Relaxed surfaces of Mn2OsFeO6 (R3)

Miller indices refer to the conventional cell with roughly a = 5.2 Å, c = 13.8 Å. A slab's termination, or an adsorbate's site, needn't be the most stable one. Unless it was free, the lattice is the bulk crystal's, which may come from another functional.

A (0001) slab (3 Fe, 6 Mn, 18 O and 3 Os atoms, net moment 6 μB), relaxed in r2SCAN+U with the first 10 atoms held:
30
Lattice="5.231 0 0 -2.6155 4.5302 0 0 0 27.3425" pbc="T T F"
Fe 0 3.02 11.764
O -0.641 1.414 12.677
O 1.711 3.268 12.677
O -1.07 4.379 12.677
Mn 2.615 1.51 13.299
Os 0 0 13.951
O 3.581 0.209 14.94
O 1.006 1.325 14.94
O 3.26 2.997 14.94
Mn 0 3.02 15.578
Fe 0 0 7.727
O 1.832 0.161 8.086
O 4.176 1.506 8.086
O 1.839 2.863 8.086
Mn 0 3.02 8.904
Os 2.615 1.51 9.259
O 0.961 1.701 10.325
O -1.623 2.848 10.325
O 0.662 4.512 10.325
Mn 0 0 11.004
Fe 2.615 1.51 16.339
O -0.887 1.683 17.261
O 1.601 2.921 17.261
O -0.715 4.456 17.261
Mn 0 0 18.208
Os 0 3.02 18.481
O 0.681 1.56 19.489
O -1.605 3.16 19.489
O 0.924 4.339 19.489
Mn 2.615 1.51 19.742

A (10-17) slab (6 Fe, 12 Mn, 36 O and 6 Os atoms, net moment 12 μB), relaxed in r2SCAN+U with the first 24 atoms held:
60
Lattice="5.231 0 0 -2.6155 11.5177 0 0 0 26.0385" pbc="T T F"
O 1.974 2.324 11.03
Fe 2.615 0.488 11.23
O -1.65 8.487 11.232
Mn 2.615 10.318 11.328
O 4.161 3.761 11.652
O 0.644 10.086 11.924
O 1.711 4.781 12.093
Mn 2.615 6.641 12.22
Os 0 8.286 12.222
O 1.006 0.102 12.588
O -0.641 6.482 12.829
O 3.581 1.127 13.031
Fe 0 4.645 13.029
Mn 2.615 2.958 13.128
O 1.545 7.919 13.451
O 0.644 2.726 13.723
O -0.904 8.938 13.892
Os 0 0.926 14.021
Mn 0 10.798 14.02
O 3.621 4.26 14.387
O 1.974 10.64 14.628
O 0.965 5.284 14.83
Fe 2.615 8.803 14.828
Mn 0 7.115 14.927
O -1.506 10.367 7.39
O 0.977 11.39 7.702
Mn 2.706 1.621 8.195
O 0.733 1.481 8.299
Mn 0.037 9.745 8.322
O -0.697 7.988 8.606
Os -2.557 11.257 8.628
O 3.485 3.253 8.972
O 1.84 9.422 9.115
O 0.994 4.473 9.457
Mn 0.032 6.199 9.492
Fe 2.892 7.879 9.531
O -1.046 10.95 9.9
O 3.244 5.961 9.995
Mn -0.007 2.585 10.093
O 4.295 0.596 10.238
Os 2.597 4.133 10.415
O 1.014 7.419 10.836
O 1.48 0.454 15.275
O 3.268 6.987 15.635
O 4.474 1.551 15.803
Mn 0.015 3.477 15.772
Os 2.637 5.067 15.902
O 0.901 8.492 16.106
Fe 2.605 1.539 16.397
O 1.97 3.336 16.457
Mn 2.474 11.234 16.664
O -1.712 9.466 16.762
O -1.041 4.725 17.023
O 0.568 11.144 17.412
O 1.875 6.005 17.53
Mn 2.701 7.769 17.454
Os 0.137 9.293 17.605
Fe 0.03 5.952 17.927
O -0.681 7.647 18.31
O 1.638 8.873 18.621

A (10-14) slab (4 Fe, 8 Mn, 24 O and 4 Os atoms, net moment 8 μB), relaxed in r2SCAN+U with the first 16 atoms held:
40
Lattice="5.231 0 0 0 7.5768 0 0 0 25.2797" pbc="T T F"
Mn 0 1.969 11.121
Mn 0 5.753 11.127
Fe 2.615 7.416 11.433
Os 2.615 3.567 11.513
O 1.974 1.67 11.674
O 3.26 5.386 11.651
O 4.161 2.919 12.62
O 1.006 6.719 12.66
O 3.581 0.032 13.334
O 1.711 3.804 13.29
Mn 2.615 1.787 13.862
Mn 2.615 5.581 13.856
Fe 0 3.45 14.168
Os 0 7.178 14.248
O 0.644 1.421 14.386
O 4.59 5.282 14.409
O 0.985 7.112 7.318
O 1.771 4.126 7.935
O 3.558 0.472 7.985
Mn 2.531 5.996 8.168
Mn 2.548 2.213 8.37
Os 5.184 7.532 8.733
O 4.491 5.615 8.808
O 0.579 1.821 8.869
Fe 0.178 3.894 8.856
O 3.617 3.121 9.907
O 1.492 6.846 9.882
O 4.332 0.173 10.587
O 0.932 3.995 10.665
O 3.592 2.771 15.342
O 1.491 6.461 15.331
O 0.956 3.65 16.112
O 4.519 7.414 16.138
Mn 5.142 5.356 16.517
Mn 0.095 1.698 16.702
Fe 2.64 7.243 16.677
Os 2.774 3.272 16.952
O 3.185 5.126 17.116
O 2.053 1.418 17.158
O 4.15 2.787 18.037

A (01-15) slab (5 Fe, 10 Mn, 30 O and 5 Os atoms, net moment 10 μB), relaxed in r2SCAN+U with the first 20 atoms held:
50
Lattice="5.231 0 0 2.6155 8.8279 0 0 0 26.329" pbc="T T F"
O 4.327 0.379 10.924
Mn 5.231 5.545 11.186
Os 5.231 2.119 11.36
O 6.237 3.764 11.519
O 4.59 7.622 11.885
O 3.581 2.81 12.097
Mn 2.615 8.026 12.367
Fe 2.615 4.648 12.619
O 6.776 6.283 12.696
O 0.644 1.32 13
O 4.327 5.333 13.272
Mn 2.615 1.671 13.534
Os 5.231 7.072 13.707
O 6.237 8.718 13.866
O 1.974 3.747 14.232
O 3.581 7.763 14.444
Mn 5.231 4.151 14.714
Fe 5.231 0.773 14.966
O 4.161 2.408 15.044
O 5.875 6.273 15.347
O 6.909 6.635 7.305
O 4.225 5.533 7.809
Mn 5.231 7.204 7.935
O 3.196 0.074 8.394
Fe 5.215 4.03 8.366
O 1.844 4.204 8.504
Os 2.567 5.988 8.844
Mn 5.086 0.551 8.868
O 3.618 7.701 9.018
O 4.606 2.589 9.486
O 6.232 6.614 9.826
Mn 2.637 3.11 10.024
O 1.531 1.361 10.339
Fe 5.21 8.579 10.279
O 3.315 5.169 10.565
O 1.656 1.463 15.742
Mn 2.618 6.636 15.887
Os 2.626 3.225 16.076
O 3.603 4.855 16.215
O 7.233 8.801 16.701
O 6.185 3.871 16.886
Mn 2.647 0.358 17.221
Fe 5.314 5.688 17.232
Mn 5.285 2.202 17.647
O 4.224 7.326 17.564
O 3.323 2.433 17.661
O 7.033 6.496 17.959
O 1.036 0.767 18.602
Os 2.715 7.957 18.608
O 2.416 7.824 20.261
